Relaxed structures from a DFT study of a Si dangling bond (backed by three Si) near the interface of Al-doped HfO2/SiO2 on Si(001)

They can include metastable forms and reference structures, such as a clean host or a free molecule. Learned potentials proposed many of the starting structures, and made any amorphous part.

A periodic cell (Al8H7Hf60O260Si244, charge +1), relaxed in HSE06:
579
Lattice="10.8885 10.8885 0 -10.8885 10.8885 0 1.0586 -0.7859 38.2747" pbc="T T T"
O 0.198 5.351 0.003
O -2.556 8.015 0.003
O 0.199 16.238 0.003
O -2.556 18.903 0.002
O -7.893 13.691 0.163
O 2.994 13.691 0.162
Si -1.471 9.185 0.291
Si -1.471 20.073 0.29
Si -8.902 12.441 0.413
Si 1.987 12.441 0.412
Si -0.915 4.24 0.486
Si 1.24 6.489 0.54
Si -0.915 15.127 0.485
Si 1.241 17.377 0.541
Si -3.617 6.919 0.567
Si -4.41 11.644 0.579
Si 6.478 11.644 0.577
Si -3.617 17.806 0.564
Si -6.06 9.926 0.667
Si 4.827 9.927 0.662
Si -6.763 14.733 0.675
Si 4.125 14.733 0.674
Si 0.253 2.603 1.686
Si 0.122 8.13 1.746
Si -2.548 10.768 1.706
Si 8.339 10.767 1.704
Si 0.253 13.49 1.686
Si 0.121 19.018 1.745
Si -5.178 8.118 1.847
Si 5.708 8.119 1.841
Si -7.874 10.848 1.805
Si 3.014 10.848 1.803
Si -2.459 5.361 1.856
Si 2.892 5.421 1.855
Si -5.224 13.462 1.862
Si 5.664 13.462 1.861
Si -2.46 16.248 1.853
Si 2.892 16.309 1.855
Si -1.151 1.266 3.032
Si -1.149 12.155 3.034
Si -3.849 3.984 3.142
Si -9.32 9.467 3.059
Si 1.569 9.468 3.059
Si -3.848 14.873 3.142
Si 1.559 3.975 3.157
Si -6.598 6.776 3.154
Si -1.154 6.768 3.208
Si 4.291 6.778 3.151
Si -3.807 9.431 3.219
Si 7.077 9.43 3.214
Si 1.559 14.862 3.157
Si -1.155 17.654 3.206
Si -6.605 12.185 3.265
Si 4.282 12.185 3.264
Si -10.675 10.824 4.437
Si 0.216 10.824 4.44
Si -2.474 2.63 4.468
Si -5.226 5.373 4.478
Si 0.219 5.368 4.507
Si -7.972 8.131 4.483
Si 2.918 8.132 4.483
Si -5.208 10.802 4.543
Si 5.68 10.802 4.541
Si -2.473 13.519 4.468
Si -5.226 16.264 4.475
Si 0.218 16.255 4.506
Si -2.491 8.088 4.593
Si -7.972 13.559 4.563
Si 2.916 13.557 4.563
Si -2.497 18.975 4.586
Si 1.585 6.742 5.841
Si 1.584 17.628 5.841
Si 1.546 1.286 5.861
Si -1.151 4.011 5.855
Si 4.308 4.039 5.859
Si -3.887 6.72 5.886
Si 7.002 6.719 5.887
Si -6.605 9.46 5.874
Si -1.107 9.477 5.863
Si 4.284 9.46 5.875
Si -3.844 12.189 5.852
Si 1.549 12.173 5.865
Si 7.042 12.189 5.852
Si -1.149 14.897 5.856
Si 4.306 14.923 5.862
Si -1.116 20.363 5.854
Si 0.204 2.659 7.223
Si -2.512 5.365 7.232
Si 2.951 5.399 7.202
Si -5.249 8.093 7.231
Si 0.232 8.097 7.215
Si 5.639 8.093 7.233
Si -7.967 10.829 7.227
Si -2.488 10.831 7.201
Si 2.926 10.827 7.233
Si 8.4 10.83 7.197
Si 0.205 13.545 7.226
Si -5.222 13.551 7.2
Si 5.668 13.551 7.206
Si -2.513 16.25 7.233
Si 2.952 16.287 7.204
Si 0.221 18.985 7.203
Si 1.591 4.037 8.547
Si -3.865 9.482 8.547
Si 7.025 9.482 8.548
Si -1.159 1.294 8.571
Si -3.883 4.014 8.583
Si -6.605 6.737 8.59
Si 4.282 6.738 8.591
Si -1.148 6.755 8.577
Si -9.333 9.454 8.569
Si 1.572 9.455 8.589
Si -6.586 12.201 8.568
Si -1.154 12.179 8.576
Si 4.303 12.199 8.578
Si -3.879 14.894 8.582
Si 1.593 14.922 8.55
Si -1.146 17.637 8.577
Si 0.188 -0.075 9.922
Si -2.521 2.643 9.92
Si 2.931 2.677 9.919
Si -5.239 5.38 9.939
Si 0.246 5.398 9.913
Si 5.639 5.366 9.93
Si -7.97 8.11 9.92
Si -2.524 8.133 9.922
Si 8.368 8.134 9.922
Si -5.211 10.842 9.922
Si 0.186 10.805 9.934
Si 5.694 10.847 9.934
Si -2.529 13.519 9.927
Si 2.937 13.568 9.928
Si 0.248 16.284 9.92
Si 2.935 8.101 9.95
Si 1.56 1.291 11.238
Si -1.129 4.007 11.204
Si 6.996 6.762 11.245
Si -6.599 9.475 11.23
Si 1.567 12.171 11.238
Si -1.115 14.872 11.205
Si 4.291 4.016 11.309
Si -3.899 6.785 11.263
Si 1.569 6.768 11.324
Si -1.195 9.489 11.329
Si 4.321 9.481 11.26
Si 9.699 9.494 11.319
Si -3.858 12.176 11.339
Si 7.032 12.203 11.34
Si 4.296 14.913 11.311
Si 1.587 17.653 11.315
Si -2.466 5.405 12.498
Si -2.488 16.262 12.493
Si 0.172 2.618 12.579
Si -5.297 8.133 12.629
Si -7.934 10.848 12.571
Si 2.956 10.845 12.587
Si 0.176 13.488 12.593
Si 0.211 19.049 12.645
Si 2.943 5.395 12.662
Si 0.176 8.135 12.669
Si 5.62 8.077 12.671
Si -5.238 13.538 12.673
Si 5.67 13.574 12.689
Si 2.972 16.305 12.674
Si -2.543 10.819 12.77
Si 8.381 10.858 12.752
Si 1.544 3.989 13.878
Si -3.831 4.145 13.909
Si 1.553 14.887 13.864
Si -3.848 14.983 13.902
Si -1.146 17.619 13.917
Si -1.198 6.737 13.961
Si -9.296 9.528 13.959
Si 1.57 9.524 13.953
Si -6.601 12.163 14.01
Si 4.278 12.197 14.001
Si -1.144 1.346 14.114
Si 4.249 6.746 14.103
Si -6.581 6.764 14.096
Si -3.982 9.452 14.075
Si 6.912 9.561 14.094
Si -1.161 12.207 14.108
Si 7.747 7.54 14.739
Si 2.743 2.521 15.231
Si -0.003 5.129 15.186
Si 6.131 5.825 15.191
Si -4.666 5.907 15.215
Si -3.005 7.633 15.154
Si 2.729 13.423 15.246
Si -0.001 15.986 15.194
Si 0.589 0.262 15.329
Si -2.308 3.054 15.286
Si -7.85 8.321 15.348
Si 0.579 11.147 15.336
Si -2.313 13.912 15.291
Si 3.005 8.332 15.358
Si -5.625 10.537 15.432
Si 5.201 10.58 15.45
O -1.128 4.088 15.741
O -1.14 14.964 15.732
O 1.647 1.421 15.761
O -6.738 9.408 15.833
O 4.139 9.407 15.828
O 1.637 12.313 15.757
H 3.359 3.19 16.404
H 3.343 14.079 16.425
O 0.82 5.644 16.482
O 0.794 16.536 16.483
H -2.652 7.962 16.551
O 2.251 7.801 16.701
O -3.108 13.566 16.668
O 7.784 13.57 16.658
O 2.258 18.675 16.68
O -4.779 5.43 16.776
O 6.147 5.482 16.779
O 0.258 10.448 16.773
O 11.134 10.452 16.762
O -5.206 11.178 16.854
O 5.648 11.206 16.86
Si 1.169 6.865 17.463
Si 1.169 17.763 17.452
O -1.2 1.436 17.812
O -0.2 7.634 17.81
O -1.203 12.312 17.812
O -0.202 18.542 17.78
Si -0.397 10.969 18.149
Si 10.489 10.978 18.139
Si -2.61 13.029 18.113
Si 8.279 13.042 18.104
O 4.03 5.148 18.217
O 4.011 16.042 18.224
Si -5.326 5.591 18.276
Si 5.572 5.607 18.281
Si -4.905 11.001 18.443
Si 5.977 11.02 18.448
O 9.496 9.819 18.648
O -4.381 9.506 18.707
O 6.499 9.52 18.678
O -1.383 9.808 18.664
O -3.694 12.036 18.716
O 7.195 12.045 18.705
O 1.772 6.296 18.838
O -5.191 7.096 18.818
O 5.681 7.113 18.818
O 1.753 17.192 18.833
O 8.247 7.585 18.858
Si -1.17 19.129 18.928
O -2.625 7.575 18.962
Si -1.158 8.232 18.959
O -2.37 3.294 19.218
O -2.364 14.175 19.221
O 0.643 0.408 19.342
O -4.537 15.537 19.297
O 6.328 15.518 19.306
Si 2.914 5.295 19.375
Si -4.096 8.107 19.434
Si 6.798 8.121 19.399
O 0.644 11.3 19.351
O -6.112 11.357 19.433
O 4.774 11.369 19.441
Si 2.897 16.192 19.377
O 2.269 3.837 19.697
O 2.251 14.735 19.703
Si -3.347 4.109 20.21
Si -3.336 15 20.21
O -0.467 8.08 20.405
O -0.508 18.965 20.386
O 3.578 5.906 20.714
O 3.562 16.805 20.715
O -2.429 5.323 20.799
O -2.416 16.216 20.794
Si 0.231 0.753 20.872
Si 0.23 11.644 20.882
O -1.398 11.865 20.948
O 9.492 11.867 20.943
O -4.153 8.176 21.043
O 6.784 8.185 21.007
Si 2.233 3.1 21.136
Si 2.228 13.992 21.139
O 0.924 2.141 21.323
O -4.076 11.096 21.315
O 6.814 11.096 21.311
O 0.919 13.034 21.332
Hf -6.066 11.608 21.41
Hf 4.825 11.616 21.42
O -7.344 13.142 21.442
O 3.54 13.144 21.44
O -3.988 14.149 21.434
O 6.899 14.14 21.437
Si 8.275 11.347 21.849
O 0.6 21.288 21.841
O 0.601 10.408 21.857
Si -2.615 11.345 21.853
Si -1.825 5.684 22.242
O 1.871 7.903 22.184
Hf -0.036 8.579 22.224
O -7.083 10.179 22.207
O 3.814 10.179 22.209
Si -1.819 16.574 22.242
O 1.864 18.788 22.174
Hf -0.04 19.461 22.206
O 2.058 4.287 22.255
O 2.062 15.176 22.264
O -0.272 5.437 22.517
Hf 2.951 6.329 22.518
Al -3.309 8.479 22.491
Al 7.588 8.482 22.48
O -2.086 9.863 22.511
O 8.807 9.866 22.508
O -0.266 16.328 22.518
Hf 2.947 17.218 22.521
O -1.956 7.301 22.639
O -1.951 18.19 22.639
O -2.792 12.22 23.228
O 8.098 12.221 23.224
O -2.745 4.807 23.281
O -2.742 15.697 23.277
O -5.614 12.431 23.394
O 5.275 12.433 23.398
Hf -4.108 13.846 23.401
Hf 6.784 13.847 23.405
O -6.737 7.563 23.503
O 4.159 7.558 23.499
Al 0.813 4.455 23.564
Al 0.814 15.343 23.568
Hf -8.019 9.348 23.661
Hf 2.877 9.346 23.662
O -3.971 8.886 24.072
O 6.916 8.881 24.058
O 0.76 8.78 24.237
O 0.749 19.667 24.225
O 1.865 5.772 24.268
O -5.759 14.72 24.334
O 5.131 14.719 24.337
O 1.862 16.662 24.273
O -0.513 3.765 24.596
O -0.514 14.65 24.596
O 2.001 3.191 24.668
Hf -2.373 10.601 24.682
Hf 8.523 10.602 24.677
O -8.21 11.253 24.667
O 2.683 11.252 24.669
O -0.613 11.479 24.675
O 10.279 11.483 24.671
O 2.001 14.08 24.673
Hf -7.051 13.038 24.783
Hf 3.838 13.04 24.788
Hf -5.363 7.847 25.239
Hf 5.532 7.845 25.236
Hf -2.164 5.044 25.256
O -3.977 6.123 25.3
O 6.912 6.122 25.297
Hf -2.164 15.929 25.253
O -6.96 9.204 25.429
O 3.933 9.201 25.429
O -3.376 14.255 25.375
O 7.515 14.256 25.378
Hf 0.316 2.088 25.463
Hf 0.314 12.972 25.463
O -0.721 6.274 25.794
O -0.721 17.16 25.792
O 4.284 6.198 25.917
O -3.315 11.69 25.895
O 7.578 11.689 25.89
O 4.283 17.087 25.919
Hf 0.122 8.122 26.029
O -1.615 9.271 26.033
O 9.274 9.271 26.028
Hf 0.121 19.008 26.022
Hf 2.46 5.156 26.077
Hf 2.459 16.043 26.079
Hf 5.695 4.687 26.154
Hf 5.696 15.577 26.156
O -6.443 12.13 26.475
O 4.448 12.129 26.477
O 3.849 3.71 26.623
O 3.85 14.597 26.624
Hf -7.911 10.63 26.725
Hf 2.98 10.629 26.725
O 1.609 1.439 26.858
O 1.61 12.327 26.858
O 1.522 6.745 27.012
O -4.648 8.436 27.016
O 6.247 8.436 27.014
O 1.521 17.634 27.011
O 0.948 4.23 27.147
O 1.429 9.284 27.12
O 0.948 15.119 27.149
O 1.426 20.172 27.114
O -0.813 2.195 27.189
Hf -2.826 13.097 27.204
O -0.812 13.082 27.189
Hf 8.062 13.095 27.202
O -2.229 4.602 27.353
O -2.229 15.487 27.351
O -4.643 14.088 27.593
O 6.247 14.088 27.593
O -4.796 5.803 27.918
O 6.093 5.803 27.916
O -0.872 7.655 27.883
O -0.874 18.543 27.878
Hf -0.482 5.622 28.005
Hf 8.728 9.249 28.045
Hf -2.158 9.25 28.049
Hf -0.484 16.51 28.004
O -7.076 9.046 28.232
O 3.816 9.046 28.232
Hf -6.462 13.227 28.341
Hf 4.428 13.227 28.343
O -2.949 11.211 28.354
O 7.938 11.21 28.352
Hf 0.981 2.57 28.515
Hf 0.981 13.458 28.515
O -7.804 11.613 28.621
O 3.085 11.613 28.622
Hf -5.29 7.638 28.737
Hf 5.6 7.639 28.735
Hf 2.024 7.938 28.662
Hf 2.022 18.827 28.66
O 3.603 6.577 29.028
O 3.601 17.465 29.028
O 2.773 3.359 29.114
O -0.67 9.988 29.076
O 10.215 9.986 29.074
O 2.773 14.247 29.115
Hf -3.797 4.664 29.203
Hf -3.798 15.553 29.202
O -3.254 8.216 29.333
O 7.634 8.217 29.332
O -2.946 13.666 29.436
O 7.944 13.665 29.436
O -0.064 4.051 29.481
O -5.473 11.78 29.508
O 5.416 11.78 29.509
O -0.065 14.939 29.481
O 0.765 6.534 29.608
O 0.762 17.423 29.606
O 5.207 3.85 29.832
O -1.978 5.727 29.77
O 5.208 14.738 29.832
O -1.979 16.615 29.768
Hf -7.044 10.284 29.939
Hf 3.845 10.284 29.94
O -9.025 9.433 30.138
O 1.866 9.432 30.14
Hf -3.491 11.911 30.1
Hf 7.398 11.91 30.099
Hf 3.593 4.986 30.231
Hf 3.594 15.874 30.231
O 0.837 1.494 30.315
O 0.839 12.383 30.316
O -4.438 6.284 30.452
O 6.45 6.284 30.45
O -5.84 8.648 30.486
O 5.049 8.647 30.486
Al -2.808 7.065 30.736
Al 8.081 7.065 30.735
Hf 0.064 10.453 30.777
Hf 10.951 10.452 30.776
Hf 0.04 16.206 31.05
Hf 0.041 5.318 31.051
O -1.977 11.044 31.162
O 8.911 11.043 31.161
O 1.969 4.818 31.465
O 1.968 15.708 31.464
O 4.04 6.113 31.824
O -7.071 10.784 31.829
O 3.818 10.785 31.829
O -4.33 11.169 31.849
O 6.558 11.17 31.849
O 4.04 17.001 31.825
Al 1.222 2.184 31.931
Al 1.223 13.074 31.932
O -1.412 6.603 32.033
O -3.401 8.224 32.001
O 7.487 8.223 32
O -1.412 17.491 32.032
O -0.783 9.145 32.243
O 10.104 9.144 32.242
Hf -5.45 7.59 32.268
Hf 5.439 7.59 32.267
O -0.007 3.448 32.382
O -0.008 14.337 32.383
O 0.931 7.033 32.54
O 0.93 17.922 32.539
O 0.578 0.645 32.651
O 2.764 2.457 32.659
Si -5.739 10.866 32.692
Si 5.15 10.867 32.692
O 0.579 11.535 32.652
O 2.765 13.348 32.66
Hf -2.921 9.993 32.766
Hf 7.967 9.992 32.765
Si -0.505 7.679 32.905
Si -0.506 18.567 32.904
O -4.608 6.029 33.225
O 6.28 6.027 33.223
O -3.597 14.322 33.168
O 7.293 14.323 33.168
Hf 2.555 6.001 33.265
O -5.207 9.446 33.259
O 5.683 9.446 33.258
Hf 2.554 16.89 33.265
O -7.359 7.973 33.38
O 3.53 7.973 33.38
O -5.774 12.244 33.51
O 5.115 12.244 33.51
O 4.701 3.899 33.554
O -1.718 12.301 33.627
O 9.17 12.301 33.627
O 4.703 14.788 33.557
Si 3.949 2.464 33.734
Si 3.95 13.353 33.735
Si -4.69 15.427 33.769
Si 6.2 15.428 33.77
Si 0.072 3.704 34.05
Si 0.071 14.593 34.05
Si -0.195 0.927 34.056
Si -0.194 11.816 34.056
O 1.07 4.904 34.23
Si -2.582 13.601 34.234
Si 8.307 13.602 34.234
O 1.068 15.794 34.23
O -0.771 7.963 34.5
O -0.772 18.85 34.499
O -1.457 3.841 34.591
O -1.459 14.73 34.591
O 0.534 2.241 34.663
Si -7.672 8.832 34.732
Si 3.217 8.832 34.732
O -7.388 10.42 34.693
O -3.27 10.413 34.694
O 3.502 10.419 34.693
O 7.618 10.413 34.693
O 0.533 13.131 34.664
O 3.476 5.84 35.018
O 1.633 8.614 34.996
O -0.212 10.522 34.996
O 10.675 10.521 34.995
O 3.475 16.73 35.018
O 1.633 19.502 34.995
O 3.514 2.09 35.262
O -4.267 4.572 35.316
O 3.513 12.979 35.263
O -4.271 15.458 35.316
Si 0.134 8.986 35.438
Si 0.134 19.874 35.437
O -3.384 12.929 35.452
O 7.504 12.93 35.451
Si -3.8 11.402 35.859
Si 7.088 11.403 35.858
Si -6.993 11.508 35.863
Si 3.896 11.508 35.863
O -6.846 8.196 35.96
O 4.044 8.196 35.959
O -5.406 11.345 36.171
O 5.483 11.346 36.17
Si 3.911 6.619 36.34
Si 3.91 17.508 36.34
Si -4.504 4.947 36.842
Si 6.384 4.946 36.842
O -5.572 6.142 36.962
O 5.316 6.141 36.963
O -0.026 8.878 37.032
O -0.026 19.765 37.031
O -7.959 11.131 37.124
O 2.93 11.13 37.123
O -3.037 11.107 37.256
O 7.852 11.108 37.255
H -0.513 2.903 37.548
O -3.125 5.425 37.495
O 2.815 6.494 37.504
H -5.291 8.816 37.53
H 5.595 8.819 37.526
H -0.51 13.789 37.546
O -3.124 16.314 37.491
O 2.816 17.382 37.505
O -5.023 14.523 37.599
O 5.864 14.523 37.598
